Relaxed structures: Pm-3m VIr3(110) on Pnnm FeAs2(010)

3 cells of VIr3(110) on 4 of FeAs2(010), with [1-10] along [100]; the film is strained by +0.5% and −2.5% in the plane and +0.4% along its normal. The learned potential PET-MAD placed the film on the substrate, for up to three pairs of terminations. DFT then relaxed up to 6 Å on each side of the interface, with the rest of the substrate held and the rest of the film rigid, and the same atoms of each slab alone.

The interface (64 As, 32 Fe, 45 Ir and 15 V atoms), relaxed in r2SCAN+rVV10:
156
Lattice="0 5.2411 0 -11.4542 0 0 0 0 50.4" pbc="T T F"
As -11.451 4.291 7.174
As -8.588 4.291 7.174
As -5.724 4.291 7.174
As -2.861 4.291 7.174
Fe -10.023 2.688 8.132
Fe -7.16 2.688 8.132
Fe -4.296 2.688 8.132
Fe -1.433 2.688 8.132
As -11.449 0.962 8.816
As -8.586 0.962 8.816
As -5.722 0.962 8.816
As -2.859 0.962 8.816
As -10.021 3.563 10.204
As -7.157 3.563 10.204
As -4.294 3.563 10.204
As -1.43 3.563 10.204
Fe -11.451 0.005 10.993
Fe -8.588 0.005 10.993
Fe -5.724 0.005 10.993
Fe -2.861 0.005 10.993
As -10.021 1.667 11.809
As -7.157 1.667 11.809
As -4.293 1.667 11.809
As -1.43 1.667 11.809
As -8.591 4.306 13.129
As -5.727 4.306 13.129
As -2.864 4.306 13.129
As 0 4.306 13.129
Fe -10.023 2.621 13.947
Fe -7.159 2.621 13.947
Fe -4.295 2.621 13.947
Fe -1.432 2.621 13.947
As -8.591 0.936 14.765
As -5.727 0.936 14.765
As -2.864 0.936 14.765
As 0 0.936 14.765
As -10.023 3.556 16.105
As -7.159 3.556 16.105
As -4.295 3.556 16.105
As -1.432 3.556 16.105
Fe -8.591 0 16.923
Fe -5.727 0 16.923
Fe -2.864 0 16.923
Fe 0 0 16.923
As -10.023 1.685 17.741
As -7.159 1.685 17.741
As -4.295 1.685 17.741
As -1.432 1.685 17.741
As -8.591 4.306 19.081
As -5.727 4.306 19.081
As -2.864 4.306 19.081
As 0 4.306 19.081
Fe -10.023 2.621 19.899
Fe -7.159 2.621 19.899
Fe -4.295 2.621 19.899
Fe -1.432 2.621 19.899
As -8.591 0.936 20.717
As -5.727 0.936 20.717
As -2.864 0.936 20.717
As 0 0.936 20.717
As -10.023 3.556 22.058
As -7.159 3.556 22.058
As -4.295 3.556 22.058
As -1.432 3.556 22.058
Fe -8.591 0 22.876
Fe -5.727 0 22.876
Fe -2.864 0 22.876
Fe 0 0 22.876
As -10.023 1.685 23.694
As -7.159 1.685 23.694
As -4.295 1.685 23.694
As -1.432 1.685 23.694
As -8.582 4.292 24.994
As -0.009 4.292 24.996
As -5.714 4.304 25.053
As -2.875 4.305 25.055
Fe -10.023 2.631 25.802
Fe -7.156 2.626 25.844
Fe -1.435 2.625 25.848
Fe -4.295 2.614 25.919
As -8.587 0.939 26.606
As -0.004 0.939 26.61
As -5.725 0.933 26.727
As -2.865 0.933 26.731
As -1.388 3.65 27.936
As -10.022 3.683 27.851
As -7.202 3.652 27.928
As -4.297 3.647 28.09
Fe -11.386 0.051 28.729
Fe -8.654 0.052 28.724
Fe -5.849 5.174 28.873
Fe -2.746 5.169 28.878
As -10.018 1.8 29.385
As -7.246 1.734 29.521
As -1.346 1.729 29.535
As -4.304 1.644 29.914
Ir -6.213 3.19 31.273
Ir -2.411 3.191 31.271
Ir -10.042 0.438 31.354
Ir -6.196 0.547 31.383
Ir -2.429 0.549 31.386
Ir -10.044 3.117 31.377
V -4.314 1.864 32.55
V -8.146 1.848 32.578
V -0.48 1.847 32.575
Ir -4.313 4.45 32.687
Ir -8.114 4.454 32.669
Ir -0.515 4.454 32.672
Ir -10.041 0.539 34.007
Ir -6.221 0.523 34.03
Ir -2.407 0.523 34.032
Ir -6.232 3.148 33.996
Ir -2.396 3.148 33.997
Ir -10.04 3.159 34.038
V -8.122 4.462 35.278
V -4.313 4.456 35.276
V -0.505 4.462 35.278
Ir -8.134 1.838 35.354
Ir -4.314 1.838 35.366
Ir -0.493 1.838 35.355
Ir -10.041 0.525 36.683
Ir -6.223 0.525 36.683
Ir -2.405 0.525 36.683
Ir -10.041 3.145 36.683
Ir -6.223 3.145 36.683
Ir -2.405 3.145 36.683
V -8.132 1.835 38.031
V -4.314 1.835 38.031
V -0.495 1.835 38.031
Ir -8.132 4.456 38.031
Ir -4.314 4.456 38.031
Ir -0.495 4.456 38.031
Ir -10.041 0.525 39.379
Ir -6.223 0.525 39.379
Ir -2.405 0.525 39.379
Ir -10.041 3.145 39.377
Ir -6.223 3.145 39.377
Ir -2.405 3.145 39.377
Ir -8.133 1.835 40.727
Ir -4.315 1.835 40.727
Ir -0.497 1.835 40.727
V -8.13 4.456 40.711
V -4.312 4.456 40.711
V -0.494 4.456 40.711
Ir -10.041 0.526 42.139
Ir -6.223 0.526 42.139
Ir -2.405 0.526 42.139
Ir -10.042 3.142 42.141
Ir -6.224 3.142 42.141
Ir -2.405 3.142 42.141
V -8.13 1.839 43.202
V -4.312 1.839 43.202
V -0.494 1.839 43.202
Ir -8.133 4.454 43.293
Ir -4.315 4.454 43.293
Ir -0.497 4.454 43.293

The strained slab of Pm-3m VIr3(110) alone (45 Ir and 15 V atoms), relaxed in r2SCAN+rVV10:
60
Lattice="0 5.2411 0 -11.4542 0 0 0 0 25.6" pbc="T T F"
Ir -10.041 0.587 6.853
Ir -6.223 0.587 6.853
Ir -2.405 0.587 6.853
Ir -10.042 3.131 6.853
Ir -6.224 3.131 6.853
Ir -2.406 3.131 6.853
V -8.132 1.859 7.977
V -4.314 1.859 7.977
V -0.496 1.859 7.977
Ir -8.133 4.479 8.134
Ir -4.314 4.479 8.134
Ir -0.496 4.479 8.133
Ir -10.042 0.544 9.47
Ir -6.224 0.544 9.47
Ir -2.405 0.544 9.47
Ir -10.042 3.173 9.47
Ir -6.224 3.173 9.47
Ir -2.405 3.173 9.471
Ir -8.133 1.859 10.834
Ir -4.315 1.859 10.834
Ir -0.497 1.859 10.834
V -8.133 4.479 10.755
V -4.314 4.479 10.755
V -0.496 4.479 10.755
Ir -10.042 0.548 12.134
Ir -6.224 0.548 12.134
Ir -2.406 0.548 12.134
Ir -10.042 3.169 12.134
Ir -6.224 3.169 12.134
Ir -2.406 3.169 12.134
V -8.133 1.859 13.482
V -4.315 1.859 13.482
V -0.497 1.859 13.482
Ir -8.133 4.479 13.482
Ir -4.315 4.479 13.482
Ir -0.497 4.479 13.482
Ir -10.042 0.548 14.83
Ir -6.224 0.548 14.83
Ir -2.406 0.548 14.83
Ir -10.043 3.169 14.828
Ir -6.225 3.169 14.828
Ir -2.406 3.169 14.828
Ir -8.134 1.859 16.178
Ir -4.316 1.859 16.178
Ir -0.498 1.859 16.178
V -8.131 4.479 16.162
V -4.313 4.479 16.162
V -0.495 4.479 16.162
Ir -10.042 0.55 17.591
Ir -6.224 0.55 17.591
Ir -2.406 0.55 17.591
Ir -10.043 3.165 17.592
Ir -6.225 3.165 17.592
Ir -2.407 3.165 17.592
V -8.132 1.863 18.653
V -4.313 1.863 18.653
V -0.495 1.863 18.653
Ir -8.135 4.478 18.745
Ir -4.317 4.478 18.745
Ir -0.499 4.478 18.745

The interface (64 As, 32 Fe, 45 Ir and 15 V atoms), relaxed in r2SCAN+rVV10:
156
Lattice="0 5.2411 0 -11.4542 0 0 0 0 50.4" pbc="T T F"
As -11.451 4.291 7.253
As -8.588 4.291 7.253
As -5.724 4.291 7.253
As -2.861 4.291 7.253
Fe -10.023 2.688 8.211
Fe -7.16 2.688 8.211
Fe -4.296 2.688 8.211
Fe -1.433 2.688 8.211
As -11.449 0.962 8.896
As -8.586 0.962 8.896
As -5.722 0.962 8.896
As -2.859 0.962 8.896
As -10.021 3.563 10.283
As -7.157 3.563 10.283
As -4.294 3.563 10.283
As -1.43 3.563 10.283
Fe -11.451 0.005 11.072
Fe -8.588 0.005 11.072
Fe -5.724 0.005 11.072
Fe -2.861 0.005 11.072
As -10.021 1.667 11.889
As -7.157 1.667 11.889
As -4.293 1.667 11.889
As -1.43 1.667 11.889
As -8.591 4.306 13.209
As -5.727 4.306 13.209
As -2.864 4.306 13.209
As 0 4.306 13.209
Fe -10.023 2.621 14.027
Fe -7.159 2.621 14.027
Fe -4.295 2.621 14.027
Fe -1.432 2.621 14.027
As -8.591 0.936 14.845
As -5.727 0.936 14.845
As -2.864 0.936 14.845
As 0 0.936 14.845
As -10.023 3.556 16.185
As -7.159 3.556 16.185
As -4.295 3.556 16.185
As -1.432 3.556 16.185
Fe -8.591 0 17.003
Fe -5.727 0 17.003
Fe -2.864 0 17.003
Fe 0 0 17.003
As -10.023 1.685 17.821
As -7.159 1.685 17.821
As -4.295 1.685 17.821
As -1.432 1.685 17.821
As -8.591 4.306 19.161
As -5.727 4.306 19.161
As -2.864 4.306 19.161
As 0 4.306 19.161
Fe -10.023 2.621 19.979
Fe -7.159 2.621 19.979
Fe -4.295 2.621 19.979
Fe -1.432 2.621 19.979
As -8.591 0.936 20.797
As -5.727 0.936 20.797
As -2.864 0.936 20.797
As 0 0.936 20.797
As -10.023 3.556 22.137
As -7.159 3.556 22.137
As -4.295 3.556 22.137
As -1.432 3.556 22.137
Fe -8.591 0 22.955
Fe -5.727 0 22.955
Fe -2.864 0 22.955
Fe 0 0 22.955
As -10.023 1.685 23.773
As -7.159 1.685 23.773
As -4.295 1.685 23.773
As -1.432 1.685 23.773
As -5.727 4.272 25.049
As -8.614 4.293 25.1
As -2.84 4.294 25.101
As 0 4.315 25.165
Fe -7.164 2.621 25.88
Fe -4.29 2.621 25.88
Fe -10.026 2.617 25.98
Fe -1.428 2.618 25.981
As -5.727 0.922 26.644
As -8.602 0.927 26.746
As -2.852 0.928 26.748
As 0.001 0.943 26.859
As -7.149 3.668 27.913
As -4.306 3.668 27.914
As -9.986 3.642 28.156
As -1.465 3.647 28.157
Fe -5.728 0.008 28.788
Fe -8.421 5.216 28.929
Fe -3.035 5.215 28.93
Fe -11.448 5.157 29.079
As -7.063 1.782 29.385
As -4.394 1.782 29.386
As -9.858 1.757 29.858
As -1.597 1.763 29.862
Ir -11.451 3.317 31.217
Ir -7.649 3.369 31.187
Ir -3.794 3.366 31.187
V -11.453 0.533 31.357
V -7.67 0.595 31.366
V -3.775 0.594 31.365
Ir -5.721 4.659 32.43
Ir -9.533 1.961 32.48
Ir -1.913 1.961 32.485
Ir -5.723 2.05 32.596
Ir -9.541 4.559 32.581
Ir -1.905 4.559 32.582
Ir -11.45 0.685 33.922
Ir -7.629 0.681 33.921
Ir -3.817 0.681 33.922
V -11.45 3.305 33.911
V -7.618 3.293 33.873
V -3.828 3.294 33.875
Ir -9.536 2.005 35.218
Ir -5.723 1.996 35.237
Ir -1.909 2.005 35.219
Ir -5.723 4.606 35.232
Ir -9.545 4.616 35.259
Ir -1.9 4.616 35.26
V -11.45 0.674 36.592
V -7.632 0.674 36.592
V -3.814 0.674 36.592
Ir -11.45 3.294 36.592
Ir -7.632 3.294 36.592
Ir -3.814 3.294 36.592
Ir -9.541 1.984 37.94
Ir -5.723 1.984 37.94
Ir -1.905 1.984 37.94
Ir -9.541 4.605 37.94
Ir -5.723 4.605 37.94
Ir -1.905 4.605 37.94
Ir -11.449 0.675 39.263
Ir -7.631 0.675 39.263
Ir -3.813 0.675 39.263
V -11.447 3.291 39.316
V -7.629 3.291 39.316
V -3.811 3.291 39.316
Ir -9.539 1.985 40.61
Ir -5.721 1.985 40.61
Ir -1.903 1.985 40.61
Ir -9.542 4.602 40.607
Ir -5.724 4.602 40.607
Ir -1.906 4.602 40.607
Ir -11.448 3.296 41.935
Ir -7.63 3.296 41.935
Ir -3.812 3.296 41.935
V -11.448 0.671 42.087
V -7.63 0.671 42.087
V -3.812 0.671 42.087
Ir -9.539 1.95 43.219
Ir -5.721 1.95 43.219
Ir -1.903 1.95 43.219
Ir -9.536 4.64 43.218
Ir -5.718 4.64 43.218
Ir -1.9 4.64 43.218

The strained slab of Pm-3m VIr3(110) alone (45 Ir and 15 V atoms), relaxed in r2SCAN+rVV10:
60
Lattice="0 5.2411 0 -11.4542 0 0 0 0 25.6" pbc="T T F"
Ir -11.448 3.287 6.84
Ir -7.63 3.287 6.84
Ir -3.812 3.287 6.84
V -11.447 0.667 6.944
V -7.629 0.667 6.944
V -3.811 0.667 6.944
Ir -9.54 1.973 7.983
Ir -5.721 1.973 7.983
Ir -1.903 1.973 7.983
Ir -9.539 4.6 7.986
Ir -5.721 4.6 7.986
Ir -1.903 4.6 7.986
Ir -11.448 0.667 9.4
Ir -7.63 0.667 9.4
Ir -3.812 0.667 9.4
V -11.447 3.287 9.45
V -7.628 3.287 9.45
V -3.81 3.287 9.45
Ir -9.539 1.98 10.763
Ir -5.721 1.98 10.763
Ir -1.903 1.98 10.763
Ir -9.539 4.594 10.763
Ir -5.721 4.594 10.763
Ir -1.903 4.594 10.763
V -11.448 0.667 12.118
V -7.63 0.667 12.118
V -3.812 0.667 12.118
Ir -11.448 3.287 12.118
Ir -7.63 3.287 12.118
Ir -3.812 3.287 12.118
Ir -9.539 1.977 13.466
Ir -5.721 1.977 13.466
Ir -1.902 1.977 13.466
Ir -9.539 4.598 13.466
Ir -5.721 4.598 13.466
Ir -1.902 4.598 13.466
Ir -11.447 0.668 14.789
Ir -7.628 0.668 14.789
Ir -3.81 0.668 14.789
V -11.445 3.284 14.843
V -7.627 3.284 14.843
V -3.809 3.284 14.843
Ir -9.537 1.978 16.137
Ir -5.719 1.978 16.137
Ir -1.901 1.978 16.137
Ir -9.54 4.595 16.134
Ir -5.722 4.595 16.134
Ir -1.904 4.595 16.134
Ir -11.445 3.289 17.461
Ir -7.628 3.289 17.461
Ir -3.809 3.289 17.461
V -11.445 0.664 17.614
V -7.627 0.664 17.614
V -3.809 0.664 17.614
Ir -9.537 1.943 18.746
Ir -5.719 1.943 18.746
Ir -1.901 1.943 18.746
Ir -9.534 4.633 18.744
Ir -5.716 4.633 18.744
Ir -1.898 4.633 18.744
